Relaxed structures: Im-3m W(111) on R-3 Te4O9(0001)

4 cells of W(111) on 1 of Te4O9(0001), with [1-10] along [11-20]; the film is strained by +4.1% and +4.1% in the plane and −2.4% along its normal. The learned potential PET-MAD placed the film on the substrate, for up to three pairs of terminations. DFT then relaxed up to 6 Å on each side of the interface, with the rest of the substrate held and the rest of the film rigid, and the same atoms of each slab alone.

The interface (72 O, 32 Te and 52 W atoms), relaxed in r2SCAN+rVV10:
156
Lattice="9.2981 0 0 -4.649 8.0524 0 0 0 43.2" pbc="T T F"
O 1.53 0.21 6.624
O 8.354 1.224 6.629
O 4.066 6.623 6.627
Te 3.478 0.423 6.902
Te 7.194 2.804 6.905
Te 3.279 4.831 6.902
O -0.548 3.93 7.032
O 1.523 5.611 7.029
O -0.976 6.564 7.031
O 5.541 0.715 7.417
O 2.498 2.897 7.413
O 5.911 4.444 7.417
Te 0.001 0.003 7.747
Te 0.001 5.372 8.239
O 3.242 0.77 8.761
O 7.009 2.426 8.765
O 3.695 4.864 8.762
O -3.614 6.903 8.949
O 0.484 1.473 8.951
O 3.138 7.741 8.955
Te 6.106 0.572 9.234
Te 2.091 2.484 9.231
Te 5.755 5.006 9.234
O 0.901 4.12 9.369
O -1.53 5.22 9.373
O 0.635 6.774 9.373
O 4.01 1.288 11.518
O 6.178 2.829 11.518
O 3.759 3.936 11.518
Te -1.124 3.078 11.684
Te 2.545 5.54 11.684
Te -1.421 7.487 11.684
O 1.516 0.257 11.89
O 8.317 1.185 11.89
O 4.113 6.611 11.89
O 0.93 3.285 12.188
O -2.269 5.605 12.188
O 1.339 7.215 12.188
Te 4.649 2.684 12.634
Te 0 0 13.071
O -1.339 3.522 13.518
O 2.269 5.132 13.518
O -0.93 7.451 13.518
O 5.63 1.499 13.816
O 3.132 2.427 13.816
O 5.185 4.126 13.816
Te 1.421 3.25 14.021
Te -2.545 5.197 14.021
Te 1.124 7.658 14.021
O 0.639 1.396 14.188
O -3.759 6.801 14.188
O 3.12 7.908 14.188
O -0.639 3.972 16.33
O 1.529 5.513 16.33
O -0.89 6.62 16.33
Te 2.545 0.172 16.497
Te 7.877 2.118 16.497
Te 3.525 5.762 16.497
O 4.113 1.242 16.702
O 6.165 2.941 16.702
O 3.668 3.869 16.702
O 7.029 0.236 17
O 1.339 1.847 17
O 5.579 5.969 17
Te 0 5.368 17.447
Te 4.649 2.684 17.884
O -0.93 2.083 18.33
O 3.31 6.206 18.33
O -2.38 7.816 18.33
O 0.981 4.183 18.628
O -1.517 5.111 18.628
O 0.536 6.81 18.628
Te 1.124 2.29 18.834
Te -3.228 5.934 18.834
Te 2.104 7.881 18.834
O 5.539 1.433 19
O 3.12 2.539 19
O 5.288 4.08 19
O 1.481 0.328 21.121
O 8.223 1.244 21.102
O -0.919 3.851 21.415
O 4.035 6.657 21.359
Te 6.829 2.735 21.49
Te 3.587 0.491 21.58
Te 3.802 4.648 21.584
O 1.457 5.196 21.717
O -1.09 6.565 21.752
O 5.726 4.46 21.867
Te -0.02 0.164 22.229
O 3.608 2.636 22.27
O 5.394 0.494 22.41
Te -0.119 5.166 22.624
O 2.811 0.539 23.375
O 7.064 2.396 23.393
O 3.625 4.973 23.488
Te 2.457 2.386 24.01
Te 5.838 1.009 24.37
O -3.718 7.101 24.53
Te 5.155 4.342 24.697
O 1.392 5.945 24.811
O 1.041 1.412 25.329
O -1.282 5.785 25.439
O 0.68 3.829 26.043
W -2.91 6.579 25.976
W 2.315 6.702 26.071
O 8.119 0.308 26.175
W 4.23 2.334 26.177
W -0.418 2.261 26.353
W 2.012 1.001 27.044
W -0.523 5.059 27.067
W 4.244 5.061 27.132
W 6.49 1.17 27.181
W 1.924 3.762 27.859
W 6.579 3.769 27.938
W -0.41 7.752 27.93
W 4.357 7.722 27.977
W 1.891 6.393 28.734
W 4.184 2.403 28.843
W -2.729 6.424 28.844
W -0.386 2.36 28.851
W 1.929 1.044 29.724
W 6.549 1.044 29.727
W -0.416 5.066 29.719
W 4.215 5.072 29.749
W 1.894 3.737 30.553
W 6.561 3.727 30.568
W -0.411 7.748 30.555
W 4.218 7.752 30.588
W -0.426 2.389 31.481
W 4.223 2.389 31.481
W -2.751 6.415 31.481
W 1.898 6.415 31.481
W 1.901 1.046 32.398
W 6.55 1.046 32.398
W -0.424 5.072 32.398
W 4.225 5.072 32.398
W 1.902 3.728 33.273
W 6.551 3.728 33.273
W -0.422 7.754 33.273
W 4.227 7.754 33.273
W -0.422 2.385 34.156
W 4.227 2.385 34.156
W -2.746 6.412 34.156
W 1.903 6.412 34.156
W 1.905 1.04 35.137
W 6.554 1.04 35.137
W -0.419 5.066 35.137
W 4.23 5.066 35.137
W 1.907 3.725 35.867
W 6.556 3.725 35.867
W -0.417 7.751 35.867
W 4.232 7.751 35.867
W -0.42 2.384 36.576
W 4.229 2.384 36.576
W -2.745 6.41 36.576
W 1.904 6.41 36.576

The slab of R-3 Te4O9(0001) alone (72 O and 32 Te atoms), relaxed in r2SCAN+rVV10:
104
Lattice="9.2981 0 0 -4.649 8.0524 0 0 0 30.72" pbc="T T F"
O 1.53 0.21 6.726
O 8.354 1.224 6.73
O 4.066 6.623 6.728
Te 3.478 0.423 7.003
Te 7.194 2.804 7.006
Te 3.279 4.831 7.004
O -0.548 3.93 7.134
O 1.523 5.611 7.13
O -0.976 6.564 7.133
O 5.541 0.715 7.519
O 2.498 2.897 7.514
O 5.911 4.444 7.519
Te 0.001 0.003 7.849
Te 0.001 5.372 8.34
O 3.242 0.77 8.863
O 7.009 2.426 8.866
O 3.695 4.864 8.863
O 0.484 1.473 9.053
O -3.614 6.903 9.051
O 3.138 7.741 9.057
Te 6.106 0.572 9.335
Te 2.091 2.484 9.333
Te 5.755 5.006 9.336
O 0.901 4.12 9.471
O -1.53 5.22 9.474
O 0.635 6.774 9.475
O 4.01 1.288 11.619
O 6.178 2.829 11.619
O 3.759 3.936 11.619
Te -1.124 3.078 11.786
Te 2.545 5.54 11.786
Te -1.421 7.487 11.786
O 1.516 0.257 11.991
O 8.317 1.185 11.991
O 4.113 6.611 11.991
O 0.93 3.285 12.289
O -2.269 5.605 12.289
O 1.339 7.215 12.289
Te 4.649 2.684 12.736
Te 0 0 13.173
O -1.339 3.522 13.619
O 2.269 5.132 13.619
O -0.93 7.451 13.619
O 5.63 1.499 13.917
O 3.132 2.427 13.917
O 5.185 4.126 13.917
Te 1.421 3.25 14.123
Te -2.545 5.197 14.123
Te 1.124 7.658 14.123
O 0.639 1.396 14.289
O -3.759 6.801 14.289
O 3.12 7.908 14.289
O -0.639 3.972 16.432
O 1.529 5.513 16.432
O -0.89 6.62 16.432
Te 2.545 0.172 16.598
Te 7.877 2.118 16.598
Te 3.525 5.762 16.598
O 4.113 1.242 16.804
O 6.165 2.941 16.804
O 3.668 3.869 16.804
O 7.029 0.236 17.102
O 1.339 1.847 17.102
O 5.579 5.969 17.102
Te 0 5.368 17.548
Te 4.649 2.684 17.985
O -0.93 2.083 18.432
O 3.31 6.206 18.432
O -2.38 7.816 18.432
O 0.981 4.183 18.73
O -1.517 5.111 18.73
O 0.536 6.81 18.73
Te 1.124 2.29 18.935
Te -3.228 5.934 18.935
Te 2.104 7.881 18.935
O 5.539 1.433 19.102
O 3.12 2.539 19.102
O 5.288 4.08 19.102
O 1.532 0.141 21.265
O 8.413 1.255 21.264
O 4.007 6.655 21.265
Te 3.538 0.369 21.399
Te 7.211 2.878 21.399
Te 3.202 4.803 21.399
O -0.502 3.913 21.668
O 1.514 5.659 21.669
O -1.008 6.532 21.668
O 5.593 0.522 21.882
O 2.307 2.948 21.881
O 6.052 4.58 21.881
Te 0.001 0 22.387
Te 0.001 5.368 22.867
O 3.366 0.919 23.211
O 6.821 2.454 23.211
O 3.765 4.677 23.211
O 0.555 1.429 23.588
O -3.687 6.855 23.587
O 3.134 7.817 23.588
Te 6.037 0.535 23.725
Te 2.096 2.556 23.724
Te 5.818 4.958 23.724
O 0.924 4.133 23.975
O -1.529 5.185 23.974
O 0.61 6.784 23.975

The strained slab of Im-3m W(111) alone (52 W atoms), relaxed in r2SCAN+rVV10:
52
Lattice="9.2981 0 0 -4.649 8.0524 0 0 0 24" pbc="T T F"
W -0.517 2.399 6.909
W 4.132 2.399 6.909
W -2.842 6.425 6.909
W 1.807 6.425 6.909
W 1.798 1.062 7.621
W 6.447 1.062 7.621
W -0.527 5.088 7.621
W 4.122 5.088 7.621
W 1.804 3.743 8.31
W 6.453 3.743 8.31
W -0.52 7.769 8.31
W 4.129 7.769 8.31
W -0.516 2.398 9.337
W 4.133 2.398 9.337
W -2.841 6.424 9.337
W 1.809 6.424 9.337
W 1.805 1.058 10.192
W 6.454 1.058 10.192
W -0.52 5.084 10.192
W 4.129 5.084 10.192
W 1.812 3.738 11.058
W 6.461 3.738 11.058
W -0.512 7.764 11.058
W 4.137 7.764 11.058
W -0.512 2.396 11.992
W 4.137 2.396 11.992
W -2.837 6.422 11.992
W 1.812 6.422 11.992
W 1.815 1.052 12.909
W 6.464 1.052 12.909
W -0.51 5.079 12.909
W 4.139 5.079 12.909
W 1.816 3.735 13.785
W 6.465 3.735 13.785
W -0.508 7.761 13.785
W 4.141 7.761 13.785
W -0.508 2.392 14.668
W 4.141 2.392 14.668
W -2.832 6.418 14.668
W 1.817 6.418 14.668
W 1.819 1.046 15.648
W 6.468 1.046 15.648
W -0.505 5.073 15.648
W 4.144 5.073 15.648
W 1.821 3.732 16.379
W 6.471 3.732 16.379
W -0.503 7.758 16.379
W 4.146 7.758 16.379
W -0.506 2.391 17.088
W 4.143 2.391 17.088
W -2.831 6.417 17.088
W 1.818 6.417 17.088
